Relaxed crystal structures

TaS2 (R3m), relaxed in vdW-DF3-opt2:
{"group": "R3m", "cell": {"a": 3.313, "c": 18.155}, "sites": [["Ta", "3a", 0, 0, 0], ["S", "3a", 0, 0, 0.2471], ["S", "3a", 0, 0, 0.4198]]}

TaS (P-6m2), relaxed in vdW-DF3-opt2:
{"group": "P-6m2", "cell": {"a": 3.254, "c": 3.337}, "sites": [["Ta", "1a", 0, 0, 0], ["S", "1d", "1/3", "2/3", 0.5]]}

TaS (Pnma), no spin, relaxed in vdW-DF3-opt2:
{"group": "Pnma", "cell": {"a": 6.463, "b": 3.272, "c": 5.904}, "sites": [["Ta", "4c", 0.0102, 0.25, 0.2003], ["S", "4c", 0.2153, 0.25, 0.5752]]}

TaS3 (Pnma), relaxed in vdW-DF3-opt2:
{"group": "Pnma", "cell": {"a": 17.38, "b": 3.334, "c": 4.949}, "sites": [["Ta", "4c", 0.3349, 0.25, 0.1292], ["S", "4c", 0.274, 0.25, 0.6293], ["S", "4c", 0.0849, 0.25, 0.3825], ["S", "4c", 0.0846, 0.25, 0.8755]]}

Ta2S (P4/nmm), relaxed in vdW-DF3-opt2:
{"group": "P4/nmm", "origin": 2, "cell": {"a": 3.314, "c": 9.159}, "sites": [["Ta", "2c", 0.25, 0.25, 0.0842], ["Ta", "2c", 0.25, 0.25, 0.7286], ["S", "2c", 0.25, 0.25, 0.3783]]}

TaS3 (P21/m), relaxed in vdW-DF3-opt2:
{"group": "P2_1/m", "cell": {"a": 15.46, "b": 3.32, "c": 8.902, "beta": 101.23}, "sites": [["Ta", "2e", 0.0976, 0.25, 0.6792], ["Ta", "2e", 0.408, 0.25, 0.7012], ["Ta", "2e", 0.7714, 0.25, 0.6371], ["S", "2e", 0.2417, 0.25, 0.5738], ["S", "2e", 0.606, 0.25, 0.5135], ["S", "2e", 0.9239, 0.25, 0.541], ["S", "2e", 0.1475, 0.25, 0.1745], ["S", "2e", 0.2869, 0.25, 0.1946], ["S", "2e", 0.4815, 0.25, 0.1911], ["S", "2e", 0.657, 0.25, 0.1399], ["S", "2e", 0.8045, 0.25, 0.1497], ["S", "2e", 0.9696, 0.25, 0.1732]]}

Ta3S4 (P63/m), relaxed in vdW-DF3-opt2:
{"group": "P6_3/m", "cell": {"a": 9.589, "c": 3.327}, "sites": [["Ta", "6h", 0.4854, 0.1124, 0.25], ["S", "2c", "1/3", "2/3", 0.25], ["S", "6h", 0.3443, 0.2836, 0.25]]}

TaS3 (P21/m), relaxed in vdW-DF3-opt2:
{"group": "P2_1/m", "cell": {"a": 9.525, "b": 3.342, "c": 14.63, "beta": 107.78}, "sites": [["Ta", "2e", 0.0282, 0.25, 0.3812], ["Ta", "2e", 0.3365, 0.25, 0.0402], ["Ta", "2e", 0.3927, 0.25, 0.7034], ["S", "2e", 0.1263, 0.25, 0.5655], ["S", "2e", 0.4041, 0.25, 0.2247], ["S", "2e", 0.4611, 0.25, 0.9053], ["S", "2e", 0.5856, 0.25, 0.417], ["S", "2e", 0.7648, 0.25, 0.5957], ["S", "2e", 0.7732, 0.25, 0.2516], ["S", "2e", 0.8278, 0.25, 0.0721], ["S", "2e", 0.8427, 0.25, 0.9308], ["S", "2e", 0.932, 0.25, 0.7364]]}

TaS3 (P-1), relaxed in vdW-DF3-opt2:
{"group": "P-1", "cell": {"a": 4.938, "b": 6.727, "c": 9.086, "alpha": 89.96, "beta": 96.8, "gamma": 89.99}, "sites": [["Ta", "2i", 0.282, 0.1484, 0.6483], ["Ta", "2i", 0.2849, 0.5986, 0.6578], ["S", "2i", 0.7642, 0.6142, 0.5632], ["S", "2i", 0.7593, 0.1339, 0.5434], ["S", "2i", 0.4614, 0.6328, 0.1599], ["S", "2i", 0.8782, 0.6322, 0.1539], ["S", "2i", 0.4722, 0.1223, 0.185], ["S", "2i", 0.8872, 0.123, 0.1829]]}
